Relaxed surfaces of La2Hf2O7 (Fd-3m)

Miller indices refer to the conventional cell with roughly a = 10.8 Å. A slab's termination, or an adsorbate's site, needn't be the most stable one. Unless it was free, the lattice is the bulk crystal's, which may come from another functional.

A (331) slab (20 Hf, 20 La and 70 O atoms), relaxed in r2SCAN with the first 44 atoms held:
110
Lattice="7.6178 0 0 3.8089 16.6026 0 0 0 27.8865" pbc="T T F"
O 1.904 1.713 11.639
Hf 3.809 0.874 11.836
Hf 7.618 0.874 11.836
La 5.713 9.175 11.836
Hf 9.522 9.175 11.836
O 5.713 0.035 12.034
O 3.466 7.943 12.479
O 7.961 7.943 12.479
O 5.713 14.016 12.652
O 9.522 13.544 12.763
O 4.152 2.543 13.047
O 7.275 2.543 13.047
La 1.904 3.932 13.072
Hf 5.713 3.932 13.072
O 4.152 5.322 13.097
O 7.275 5.322 13.097
La 3.809 12.234 13.072
La 7.618 12.234 13.072
O 5.713 10.923 13.381
O 9.522 10.451 13.492
O 4.152 16.524 13.665
O 7.275 16.524 13.665
O 5.713 7.829 14.11
Hf 3.809 6.991 14.308
Hf 7.618 6.991 14.308
Hf 5.713 15.292 14.308
La 9.522 15.292 14.308
O 1.904 6.152 14.506
O 4.152 14.06 14.95
O 7.275 14.06 14.95
O 5.713 3.53 15.123
O 1.904 3.058 15.235
La 3.809 1.748 15.544
La 7.618 1.748 15.544
O 3.466 8.66 15.519
O 7.961 8.66 15.519
La 5.713 10.049 15.544
Hf 9.522 10.049 15.544
O 3.466 11.438 15.568
O 7.961 11.438 15.568
O 5.713 0.437 15.853
O 5.713 16.568 15.964
O 4.152 6.038 16.137
O 7.275 6.038 16.137
O 1.904 1.258 7.83
La 5.713 8.502 8.044
O 3.61 7.222 8.119
O 7.817 7.222 8.119
O 3.365 9.871 8.089
O 8.062 9.871 8.089
Hf 9.522 8.32 8.236
O 9.522 15.466 8.427
La 3.953 16.482 8.4
La 7.473 16.482 8.4
O 5.713 14.943 8.576
O 4.059 4.194 8.864
O 7.368 4.194 8.864
O 9.522 12.19 9.222
La 1.904 3.063 9.278
O 5.713 10.715 9.315
Hf 3.717 11.29 9.44
Hf 7.71 11.29 9.44
Hf 5.713 3.256 9.496
O 4.267 1.691 9.914
O 7.16 1.691 9.914
O 5.713 7.619 10.125
O 1.904 7.957 10.156
La 3.809 6.119 10.369
La 7.618 6.119 10.369
O 4.146 13.016 10.514
O 7.281 13.016 10.514
La 9.522 14.374 10.504
Hf 5.713 14.361 10.591
O 4.169 15.766 10.674
O 7.258 15.766 10.674
O 1.904 4.863 10.847
O 5.713 4.443 11.014
O 3.493 10.38 11.157
O 7.933 10.38 11.157
O 9.522 14.017 16.614
La 1.904 4.871 16.917
Hf 5.713 4.928 16.882
Hf 3.81 13.097 16.868
Hf 7.617 13.097 16.868
O 5.713 12.279 17.055
O 4.114 3.55 17.499
O 7.313 3.55 17.499
O 9.522 9.576 17.548
O 5.713 9.328 17.707
O 3.772 0.867 17.793
O 7.655 0.867 17.793
O 4.224 14.838 17.954
O 7.202 14.838 17.954
La 9.522 15.952 17.958
Hf 5.713 16.213 17.97
La 3.827 7.863 18.074
La 7.6 7.863 18.074
O 1.904 6.664 18.268
O 5.713 6.29 18.373
O 3.337 12.097 18.537
O 8.09 12.097 18.537
Hf 3.674 2.372 19.035
Hf 7.753 2.372 19.035
O 1.904 3.482 19.077
Hf 9.522 10.675 19.133
La 5.713 10.993 19.195
O 1.904 0.997 19.532
O 5.713 2.161 19.618
O 3.625 9.698 19.721
O 7.801 9.698 19.721

A (211) slab (20 Hf, 20 La and 70 O atoms), relaxed in r2SCAN with the first 38 atoms held:
110
Lattice="7.6178 0 0 0 18.6598 0 0 0 26.6354" pbc="T T F"
O 1.904 11.382 11.514
O 1.904 16.047 11.514
O 4.152 3.608 12.02
O 7.275 3.608 12.02
O 4.152 17.602 12.02
O 7.275 17.602 12.02
La 0 6.22 12.218
La 3.809 6.22 12.218
Hf 0 15.55 12.218
Hf 3.809 15.55 12.218
O 0.343 8.832 12.416
O 3.466 8.832 12.416
O 0.343 13.497 12.416
O 3.466 13.497 12.416
O 5.713 1.057 12.922
O 5.713 15.052 12.922
O 1.904 0.777 13.318
La 1.904 3.11 13.318
Hf 5.713 3.11 13.318
O 1.904 5.442 13.318
Hf 1.904 12.44 13.318
La 5.713 12.44 13.318
O 5.713 5.163 13.714
O 5.713 9.827 13.714
O 0.343 11.382 14.219
O 3.466 11.382 14.219
O 0.343 16.047 14.219
O 3.466 16.047 14.219
La 0 0 14.417
La 3.809 0 14.417
Hf 0 9.33 14.417
Hf 3.809 9.33 14.417
O 4.152 2.612 14.615
O 7.275 2.612 14.615
O 4.152 7.277 14.615
O 7.275 7.277 14.615
O 1.904 8.832 15.121
O 1.904 13.497 15.121
O 3.47 6.37 7.792
O 5.262 16.609 7.848
La 4.119 0.236 7.939
O 0.558 7.147 7.895
O 3.669 2.269 7.972
Hf 7.535 8.885 7.999
O 5.836 8.548 8.595
O 5.751 13.217 8.61
O 1.667 3.876 8.819
La 5.465 5.961 8.843
O 2.286 17.792 8.794
Hf 1.979 5.888 8.966
O 1.915 13.314 8.983
Hf 5.675 15.126 8.989
La 1.975 15.629 9.154
O 5.73 3.58 9.382
O 0.499 9.886 9.556
Hf 3.621 3.1 9.816
Hf 0.034 3.295 10.047
O 0.068 5.388 10.039
O 3.578 9.99 9.959
La 3.758 12.289 10.022
O 3.569 5.178 10.081
La 0.106 12.439 10.09
O 7.325 15.194 10.096
O 4.209 0.966 10.188
O 7.189 1.131 10.228
O 4.125 15.056 10.18
O 1.976 7.305 10.597
O 1.912 2.432 10.891
La 1.811 0.138 10.974
O 5.649 7.013 11.074
Hf 2.014 9.273 11.059
La 5.604 9.274 11.068
O 5.785 11.664 11.135
Hf 5.75 0.146 11.26
Hf 5.75 6.074 15.375
O 5.785 13.216 15.501
Hf 2.014 15.606 15.576
La 5.604 15.605 15.567
O 5.649 17.866 15.561
O 1.912 3.788 15.744
La 1.811 6.082 15.662
O 1.976 17.575 16.038
O 7.189 5.089 16.408
O 4.209 5.254 16.447
O 7.325 9.686 16.539
O 4.125 9.823 16.456
La 0.106 12.441 16.546
O 0.068 0.832 16.596
O 3.569 1.042 16.555
Hf 0.034 2.925 16.588
La 3.758 12.591 16.613
O 3.578 14.89 16.676
Hf 3.621 3.12 16.819
O 0.499 14.994 17.079
O 5.73 2.64 17.254
La 1.975 9.25 17.481
Hf 5.675 9.753 17.647
Hf 1.979 0.332 17.669
O 1.915 11.566 17.653
La 5.465 0.258 17.793
O 1.667 2.344 17.817
O 2.286 7.088 17.841
O 5.751 11.663 18.025
O 5.836 16.332 18.04
Hf 7.535 15.995 18.637
O 3.669 3.951 18.664
La 4.119 5.984 18.696
O 0.558 17.733 18.74
O 5.262 8.271 18.788
O 3.47 18.509 18.843
